Relaxed point defects in LaOs2SiGe (I4mm)

Each is one defect in a periodic cell, named by the atoms that it adds and removes. Nearby atoms may have rearranged, and its site needn't be the most stable one. Unless it was free, the lattice is the bulk crystal's, which may come from another functional.

One La vacancy (Ge10La9Os20Si10), relaxed in r2SCAN:
49
Lattice="-8.5266 4.2633 0 -6.3949 -6.3949 -5.0607 -10.6582 -6.3949 5.0607" pbc="T T T"
Ge -8.507 -4.287 -3.786
Ge -12.81 -4.243 -3.794
Os -10.646 -8.534 -2.527
Os -17.059 -6.387 -2.522
Os -12.773 -6.384 -2.535
Os -8.493 -6.395 -2.51
Os -10.659 -4.262 -2.541
Os -6.397 -4.301 -2.519
Os -14.918 -4.226 -2.523
Os -12.83 -2.135 -2.516
Os -8.54 -2.138 -2.529
Os -10.675 0.013 -2.519
Si -19.189 -6.393 -1.457
Si -14.913 -6.366 -1.487
Si -10.635 -6.394 -1.482
Si -6.396 -2.159 -1.487
Si -10.687 -2.131 -1.484
Si -14.924 -2.131 -1.419
Si -10.648 2.141 -1.439
La -21.324 -8.519 -0.021
La -17.048 -8.519 -0.021
La -12.787 -8.513 -0.034
La -17.047 -4.274 -0.016
La -12.787 -4.266 -0.025
La -8.538 -4.252 -0.033
La -12.789 -0.011 -0.016
La -8.534 -0.008 -0.034
La -4.255 -0.009 -0.028
Ge -14.945 -10.68 1.272
Ge -19.187 -6.374 1.32
Ge -14.896 -6.397 1.316
Ge -10.656 -6.396 1.276
Ge -10.664 -2.155 1.321
Ge -14.943 -2.132 1.319
Ge -6.391 -2.131 1.293
Ge -10.634 2.155 1.277
Os -14.907 -8.542 2.54
Os -17.047 -6.398 2.549
Os -12.756 -6.394 2.545
Os -10.66 -4.296 2.548
Os -19.184 -4.233 2.545
Os -17.084 -2.132 2.54
Os -8.522 -2.129 2.545
Os -14.93 0.007 2.549
Os -14.921 -4.266 2.559
Os -12.799 -2.137 2.557
Si -17.061 -4.256 3.616
Si -12.782 -4.272 3.624
Si -8.537 -4.27 3.616

One Os vacancy (Ge10La10Os19Si10), relaxed in r2SCAN:
49
Lattice="-8.5266 4.2633 0 -6.3949 -6.3949 -5.0607 -10.6582 -6.3949 5.0607" pbc="T T T"
Ge -12.771 -4.289 -3.773
Ge -8.386 -4.264 -3.588
Os -10.67 -8.542 -2.537
Os -17.061 -6.404 -2.52
Os -12.795 -6.411 -2.522
Os -8.549 -6.439 -2.509
Os -14.919 -4.263 -2.533
Os -10.624 -4.274 -2.523
Os -12.769 -2.17 -2.51
Os -8.546 -2.093 -2.508
Os -10.694 0.011 -2.525
Si -6.396 -2.162 -1.557
Si -14.923 -2.096 -1.566
Si -19.185 -6.394 -1.451
Si -14.929 -6.399 -1.469
Si -10.681 -6.418 -1.449
Si -10.659 -2.13 -1.433
Si -10.636 2.142 -1.436
La -8.513 -4.27 -0.068
La -12.816 -0.002 -0.071
La -17.052 -12.773 0.005
La -21.318 -8.522 -0.011
La -17.052 -8.54 0.005
La -12.808 -8.543 -0.022
La -17.042 -4.271 -0.026
La -12.798 -4.272 -0.032
La -8.518 0.008 -0.03
La -4.26 0.026 -0.021
Ge -19.201 -6.37 1.289
Ge -14.909 -6.371 1.288
Ge -10.658 -6.399 1.277
Ge -6.405 -2.152 1.286
Ge -14.92 -2.115 1.3
Ge -10.664 -2.126 1.275
Ge -10.667 2.103 1.274
Ge -15.059 -10.656 1.471
Os -17.053 -6.396 2.529
Os -19.182 -4.253 2.548
Os -14.909 -4.252 2.547
Os -10.66 -4.261 2.505
Os -17.056 -2.124 2.536
Os -12.789 -2.126 2.543
Os -8.535 -2.14 2.535
Os -14.898 -8.486 2.56
Os -12.779 -6.385 2.553
Os -14.933 0 2.567
Si -17.047 -4.26 3.593
Si -12.768 -4.253 3.601
Si -8.555 -4.264 3.6

One Ge vacancy (Ge9La10Os20Si10), relaxed in r2SCAN:
49
Lattice="-8.5266 4.2633 0 -6.3949 -6.3949 -5.0607 -10.6582 -6.3949 5.0607" pbc="T T T"
Ge -12.791 -4.291 -3.752
Ge -8.542 -4.263 -3.769
Os -6.399 -4.253 -2.557
Os -10.642 -8.538 -2.499
Os -17.056 -6.404 -2.511
Os -12.789 -6.443 -2.512
Os -8.548 -6.41 -2.547
Os -14.931 -4.272 -2.544
Os -10.666 -4.269 -2.507
Os -12.79 -2.126 -2.541
Os -8.522 -2.129 -2.505
Os -10.656 0.009 -2.528
Si -14.933 -2.128 -1.57
Si -14.924 -6.388 -1.451
Si -10.662 -2.125 -1.463
Si -6.385 -2.135 -1.463
Si -10.656 2.14 -1.459
Si -14.955 -10.594 -1.391
Si -10.662 -6.399 -1.443
Si -19.136 -6.338 -1.381
La -12.793 -8.559 -0.076
La -4.275 0.04 -0.075
La -17.08 -8.51 -0.016
La -8.516 -4.27 -0.035
La -16.998 -4.209 0.041
La -12.827 -4.239 0.011
La -12.805 -0.001 -0.038
La -8.504 -0.012 -0.021
La -21.321 -8.557 0.061
Ge -14.915 -10.636 1.288
Ge -19.177 -6.382 1.31
Ge -10.628 -6.381 1.294
Ge -14.91 -6.345 1.336
Ge -10.701 -2.128 1.278
Ge -10.668 2.113 1.263
Ge -6.394 -2.279 1.401
Os -14.915 -8.508 2.54
Os -12.768 -6.378 2.537
Os -19.189 -4.243 2.534
Os -10.645 -4.245 2.536
Os -14.92 -4.143 2.541
Os -8.56 -2.134 2.547
Os -16.937 -2.016 2.529
Os -12.908 -2.015 2.523
Os -14.916 -0.566 2.479
Os -17.049 -6.379 2.553
Si -17.054 -4.217 3.557
Si -12.784 -4.217 3.554
La -10.641 -6.392 5.015

One Si vacancy (Ge10La10Os20Si9), relaxed in r2SCAN:
49
Lattice="-8.5266 4.2633 0 -6.3949 -6.3949 -5.0607 -10.6582 -6.3949 5.0607" pbc="T T T"
Ge -12.766 -4.331 -3.829
Ge -8.543 -4.311 -3.713
Os -10.635 -8.517 -2.508
Os -8.345 -6.515 -2.474
Os -17.055 -6.365 -2.511
Os -12.746 -6.381 -2.501
Os -6.409 -4.389 -2.493
Os -10.68 -4.276 -2.506
Os -12.953 -2.253 -2.483
Os -8.565 -2.152 -2.503
Os -10.659 -0.015 -2.499
Os -14.926 -3.753 -2.446
Si -14.909 -6.261 -1.524
Si -6.412 -2.195 -1.496
Si -10.664 2.12 -1.456
Si -19.169 -6.373 -1.404
Si -10.588 -6.394 -1.436
Si -10.713 -2.144 -1.45
La -12.842 -0.049 -0.077
La -17.044 -8.573 0.038
La -21.342 -8.529 0.015
La -12.802 -8.518 -0.013
La -17.038 -4.27 0.02
La -12.789 -4.261 0.015
La -8.493 -4.276 -0.043
La -8.518 0.015 0.02
La -4.226 -0.02 -0.015
Ge -10.692 2.074 1.22
Ge -19.187 -6.405 1.315
Ge -14.925 -6.39 1.324
Ge -10.642 -6.399 1.32
Ge -10.654 -2.117 1.314
Ge -6.383 -2.133 1.316
Ge -14.926 -10.706 1.354
Ge -14.906 -2.131 1.396
Os -14.923 -8.543 2.545
Os -17.059 -6.422 2.558
Os -12.784 -6.397 2.551
Os -19.185 -4.272 2.568
Os -14.912 -4.271 2.598
Os -10.643 -4.254 2.552
Os -17.047 -2.133 2.589
Os -12.767 -2.113 2.6
Os -8.521 -2.075 2.557
Os -14.904 0.015 2.593
Si -17.054 -4.286 3.622
Si -12.77 -4.262 3.625
Si -8.519 -4.231 3.608
La -10.649 -6.374 4.976
